Relaxed structures from a DFT study of Ca on Al's site paired with one Al vacancy in Al2Ca (Fd-3m)

They can include metastable forms and reference structures, such as a clean host or a free molecule. Learned potentials proposed many of the starting structures, and made any amorphous part.

A periodic cell (Al62Ca33), relaxed in r2SCAN:
95
Lattice="7.9829 7.9829 7.9829 -7.9829 7.9829 7.9829 -7.9829 -7.9829 7.9829" pbc="T T T"
Ca 1.439 2.553 3.131
Ca -3.97 3.966 3.982
Al -3.023 0.97 5.006
Al -1 2.95 5.024
Al 1.041 4.992 5.024
Ca -1.995 5.987 5.998
Al -4.979 -2.961 6.944
Al -1.008 0.97 7.022
Al -2.977 2.982 6.973
Al -4.979 4.976 6.978
Al 3.022 5 7.022
Al 1.01 6.969 6.973
Ca -3.996 0.005 7.988
Ca -7.975 3.984 7.99
Ca -0.008 4 7.996
Ca 3.987 7.988 7.988
Al -8.966 -1.004 8.971
Al -6.981 0.996 8.976
Al -4.997 3.001 8.984
Al -3.011 4.998 8.979
Al -1.006 7.003 8.979
Ca -5.946 -1.98 9.961
Ca -9.968 1.979 9.982
Ca -2.002 2.008 9.983
Ca -6.013 6.003 9.977
Ca 1.984 5.994 9.983
Ca 5.972 9.938 9.961
Al -8.936 -3.038 10.981
Al -10.934 -1.04 10.981
Al -2.975 -0.965 10.975
Al -4.988 1.007 10.966
Al -6.978 2.988 10.971
Al 0.983 3.009 10.978
Al -8.994 4.955 10.976
Al -1.017 5.009 10.983
Al -2.991 6.983 11.01
Al 4.956 6.967 10.975
Al 2.985 8.98 10.966
Al 1.003 10.97 10.971
Ca -7.957 -0.022 11.965
Ca -4.012 4.023 11.964
Ca -0.031 8.004 11.964
Ca -8.128 7.817 12.051
Al -5.03 7.053 12.949
Al -3.061 9.022 12.949
Al -12.956 -1.016 12.955
Al -4.961 -0.968 12.989
Al -10.958 0.982 12.955
Al -2.997 1.014 12.964
Al -8.965 2.975 12.962
Al -1.009 3.002 12.958
Al -6.992 4.973 12.983
Al 0.99 5.001 12.958
Al 2.978 6.989 12.964
Al -0.982 10.984 12.983
Al 1.017 12.957 12.962
Ca -5.984 1.999 13.962
Ca -9.99 5.968 13.99
Ca -1.999 5.991 13.979
Ca 1.993 9.975 13.962
Ca -1.976 13.982 13.99
Ca -5.973 9.965 14.225
Al -1.03 0.988 14.927
Al -10.943 2.99 14.932
Al -8.967 0.988 14.961
Al -3.003 3 14.955
Al -4.996 5.005 14.955
Al -6.995 6.975 14.996
Al 0.992 6.995 14.955
Al -1.013 8.988 14.955
Al -2.983 10.986 14.996
Ca -11.966 -0.008 15.933
Ca -0.009 4.001 15.912
Ca -7.975 3.984 15.973
Ca -3.977 7.969 15.975
Al -15.031 0.902 16.768
Al -12.876 3.057 16.768
Al -6.992 1.005 16.967
Al -4.987 2.99 16.959
Al -10.928 5.034 16.96
Al -2.987 4.975 16.954
Al -8.968 6.991 16.979
Al -6.991 8.968 17.012
Al -4.976 10.983 17.012
Al -2.999 12.96 16.979
Al -1.042 14.919 16.96
Ca -9.994 2.022 17.96
Ca -5.97 5.977 17.965
Al -8.946 5.003 18.959
Al -4.968 8.96 18.961
Ca -7.973 7.985 19.949
Ca -3.993 11.964 19.949
Ca -11.809 4.136 20.034
Ca -5.981 9.973 21.917
Al -6.981 6.952 22.915

A periodic cell (Al62Ca33), relaxed in r2SCAN:
95
Lattice="7.9829 7.9829 7.9829 -7.9829 7.9829 7.9829 -7.9829 -7.9829 7.9829" pbc="T T T"
Al -1.035 -0.997 1.042
Al -0.977 2.955 4.922
Al -3.024 0.991 5.001
Ca -5.973 -5.943 5.972
Ca -2.018 -2.004 6.007
Ca -5.993 2.016 5.998
Al -4.989 -2.942 6.941
Al -1.012 0.994 7.002
Al -2.983 2.99 6.97
Al -4.982 4.999 7
Al 2.993 4.975 6.978
Ca -4.001 0.01 7.991
Ca -7.976 4.016 8.009
Ca 0.007 3.974 7.952
Al -2.961 -2.958 8.985
Al -0.99 -0.979 9
Al -6.982 1.006 8.988
Al 1.001 1.007 8.987
Al -4.987 2.999 8.986
Al 2.988 2.989 8.974
Al -2.983 4.983 8.975
Al 4.999 5.009 8.993
Al -0.987 6.977 8.973
Ca -7.126 -6.54 9.423
Ca -5.988 -2.008 9.953
Ca -9.973 1.996 9.982
Ca -1.99 2.002 9.976
Ca -5.973 5.975 10.02
Ca 1.988 5.983 9.967
Al -8.96 -3.059 10.936
Al -10.966 -1.01 10.97
Al -2.989 -0.982 10.987
Al -4.995 0.994 10.97
Al -6.977 2.988 10.978
Al 1.006 2.998 10.968
Al -9.001 4.963 11.005
Al -0.992 4.989 10.961
Al -2.955 6.955 10.987
Al 4.949 6.978 11.005
Al 2.943 8.978 10.99
Al -4.796 8.92 11.073
Ca -11.986 -3.974 11.989
Ca -7.976 -0.029 11.954
Ca 0.007 0.029 11.997
Ca -3.999 3.99 11.97
Ca 3.984 3.99 11.97
Ca 0.005 7.996 11.973
Ca -8.062 7.841 12.141
Al -1.018 3.025 12.943
Al 0.996 5.011 12.94
Al -7.022 -2.988 12.976
Al -12.965 -0.98 12.98
Al -4.99 -1.003 12.955
Al -10.966 0.995 12.963
Al -2.984 1.013 12.99
Al -8.975 2.98 12.969
Al -6.987 4.959 12.991
Al -4.989 6.943 13.021
Al 2.975 7 12.967
Al -2.961 8.988 13.006
Al -0.983 10.995 12.991
Ca -9.991 -1.996 13.967
Ca -2.009 -1.992 13.971
Ca -5.995 1.987 13.964
Ca -2.018 6.01 13.959
Ca -5.988 9.956 13.955
Al -6.995 -1.014 14.949
Al -10.938 3.007 14.936
Al -14.976 -0.949 15.014
Al -8.97 0.993 14.957
Al -1.035 1.044 14.966
Al -3.034 3.025 14.958
Al -5.008 4.987 14.981
Al -6.987 6.975 15.003
Al 0.996 7.023 14.955
Al -0.99 9.003 14.984
Al -2.989 10.989 14.982
Ca -0.079 4.16 15.821
Ca -11.924 -0.006 15.957
Ca -4.007 -0.005 15.958
Ca -7.978 3.992 15.977
Ca -4.001 7.994 15.974
Al -6.99 0.986 16.949
Al -12.779 3.093 16.901
Al -5.04 3.01 16.958
Al -3.024 5.003 16.955
Al -1.012 7.004 16.957
Ca -9.946 2.004 17.968
Ca -2.254 2.013 17.976
Ca -5.993 6.001 17.98
Al -6.99 3.018 18.981
Al -8.966 5.011 18.976
Al -4.987 8.988 18.962
Ca -11.944 4.002 19.966
Al -6.992 5.035 20.999

A periodic cell (Al62Ca33), relaxed in r2SCAN:
95
Lattice="7.9829 7.9829 7.9829 -7.9829 7.9829 7.9829 -7.9829 -7.9829 7.9829" pbc="T T T"
Ca 0.991 1.007 1.02
Al -3.016 -1.003 3.019
Ca -3.986 -3.987 3.987
Ca 4.005 4.014 4.019
Al -4.988 -0.988 4.993
Al -3.025 0.972 5.043
Ca -1.999 -1.994 5.992
Ca -5.982 1.998 5.987
Al -4.987 -2.978 6.952
Al -1.053 0.966 7.016
Al -3.009 2.934 7.004
Al -4.951 4.97 6.969
Al 2.986 4.986 6.998
Al 0.997 6.986 6.988
Ca -3.902 7.949 7.949
Ca -4.025 -0.026 8.013
Ca -7.976 3.983 7.984
Ca 0.008 3.986 7.987
Ca 3.982 7.988 7.989
Al -4.916 -4.888 9.007
Al -0.993 -0.984 8.981
Al -6.992 1.008 8.979
Al 0.999 1.002 8.976
Al -4.97 2.976 8.972
Al 2.983 2.987 8.972
Al -2.973 4.98 8.97
Al 4.988 4.987 8.979
Al 6.892 6.898 8.972
Al -0.983 6.975 8.973
Al 0.993 8.982 8.981
Ca -5.968 -1.959 9.949
Ca -9.974 1.999 9.978
Ca -1.987 1.996 9.965
Ca -5.948 5.898 10.004
Ca 1.996 5.992 9.973
Ca -1.988 9.975 9.976
Ca 5.895 10.007 10.011
Al -8.963 -2.921 10.944
Al -2.987 -0.988 10.976
Al -4.994 1.002 10.978
Al -6.978 2.987 10.981
Al 1.003 3.002 10.964
Al -8.985 4.966 11.001
Al -0.987 4.99 10.97
Al -2.966 6.955 10.98
Al 2.985 8.988 10.982
Al -6.992 -4.867 11.068
Al -4.891 8.985 11.074
Ca -7.981 0.009 11.973
Ca 0.005 0.009 11.964
Ca -3.982 3.984 11.976
Ca 0.003 7.989 11.971
Ca -8.02 7.934 12.062
Al -6.953 -2.956 12.932
Al -12.942 -1.006 12.949
Al -1.004 3.018 12.946
Al -5.004 -0.994 12.965
Al -10.968 1.002 12.962
Al -2.988 0.999 12.969
Al -8.979 2.989 12.976
Al -6.981 4.976 12.979
Al 0.999 4.999 12.96
Al -4.987 6.957 12.994
Al -2.987 8.982 12.975
Al -0.991 10.969 12.972
Ca 2.025 2.029 13.886
Ca -2.021 13.941 13.943
Ca -9.967 -1.996 13.958
Ca -5.99 1.994 13.974
Ca -2 5.989 13.963
Ca -5.978 9.97 13.978
Al -1.086 0.979 14.88
Al -10.954 3 14.943
Al -8.968 0.999 14.962
Al -3.016 3.018 14.962
Al -4.995 4.986 14.972
Al -6.986 6.979 14.976
Al 0.989 6.997 14.953
Al -0.992 8.988 14.975
Al -2.992 10.968 14.978
Ca -0.036 4.081 15.941
Ca -7.982 3.988 15.966
Ca -3.999 7.983 15.969
Al -4.999 3.001 16.97
Al -10.973 4.981 16.969
Al -3.006 4.994 16.967
Al -1.001 6.999 16.96
Ca -5.989 5.993 17.958
Al -8.973 4.992 18.948
Al -4.982 8.988 18.948
Al -6.992 2.991 18.951
Al -2.999 6.992 18.958
Ca -4.01 3.999 19.957
Al -6.991 4.992 20.952
Al -6.999 6.9 22.864

A periodic cell (Al62Ca33), relaxed in r2SCAN:
95
Lattice="7.9829 7.9829 7.9829 -7.9829 7.9829 7.9829 -7.9829 -7.9829 7.9829" pbc="T T T"
Al 1.003 3.076 3.082
Ca -3.985 -3.981 3.986
Ca 4.017 4.017 4.015
Ca -0.034 -0.031 4.079
Al 0.994 4.984 4.995
Al -1.003 3.026 5.063
Ca 1.981 1.989 5.99
Ca -1.992 5.979 5.978
Al -4.977 -2.962 6.957
Al -0.986 1.043 7.014
Al -2.943 3.013 7.01
Al -4.963 4.96 6.971
Al 2.992 4.991 6.985
Ca -3.994 0.003 7.995
Ca -7.976 3.984 7.987
Ca 0.029 4.018 8.012
Ca 3.987 7.992 7.996
Al -4.894 -4.895 8.993
Al -2.99 -2.986 8.978
Al -0.998 -0.993 8.978
Al -6.981 0.999 8.976
Al 0.989 1.006 8.97
Al -4.985 2.976 8.977
Al -2.982 4.976 8.976
Al 4.982 4.997 8.982
Al 6.896 6.905 8.975
Al -0.991 6.987 8.978
Al 1.006 8.975 8.988
Ca 1.965 5.963 9.948
Ca -5.994 -1.987 9.969
Ca -9.976 1.995 9.975
Ca -1.995 1.991 9.97
Ca -5.961 5.896 10.007
Ca -1.985 9.973 9.974
Ca 5.898 10.011 10.012
Al -9.012 -2.974 10.979
Al -2.994 -0.989 10.969
Al -4.996 0.994 10.971
Al -6.982 2.979 10.985
Al 0.999 2.994 10.968
Al -8.985 4.972 11.006
Al -1 4.99 10.976
Al -2.977 6.956 10.975
Al 4.914 6.955 10.98
Al 2.962 8.938 10.963
Al 0.998 10.974 10.975
Al -4.899 8.996 11.066
Ca -7.981 0.003 11.97
Ca 0.003 0.007 11.962
Ca -3.987 3.984 11.976
Ca 0.006 7.99 11.972
Al -12.946 -0.999 12.945
Al 2.966 6.967 12.92
Al -4.998 -0.991 12.97
Al -10.967 0.999 12.96
Al -2.994 0.993 12.969
Al -8.97 2.984 12.97
Al -0.999 3.025 12.954
Al -6.988 4.983 12.981
Al 1.001 5.005 12.958
Al -4.985 6.957 12.992
Al -2.992 8.988 12.971
Al -0.992 10.97 12.97
Al 0.999 12.967 12.967
Ca -2.021 -2.019 13.943
Ca -5.984 1.993 13.974
Ca -9.982 5.969 13.975
Ca -2 5.997 13.964
Ca 1.982 9.978 13.97
Al -1.089 0.985 14.876
Al -10.951 2.997 14.94
Al -6.977 -0.983 14.968
Al -8.964 0.999 14.961
Al -3.015 3.023 14.962
Al -4.993 4.99 14.97
Al -6.994 6.975 14.972
Al 1 7.006 14.962
Al -0.994 8.987 14.973
Al -2.993 10.972 14.975
Ca -11.879 -0.033 15.926
Ca -0.031 4.085 15.938
Ca -7.978 3.991 15.969
Ca -3.997 7.987 15.961
Ca -14.957 0.999 16.951
Al -4.996 3.005 16.971
Al -3.004 4.997 16.965
Al -1.008 7.002 16.959
Al -4.991 10.963 16.954
Ca -5.992 5.99 17.955
Al -2.994 6.997 18.947
Al -4.984 8.982 18.941
Al -8.974 4.99 18.951
Ca -3.999 4.012 19.958
Ca -5.949 10.014 21.856
Al -6.998 6.892 22.855
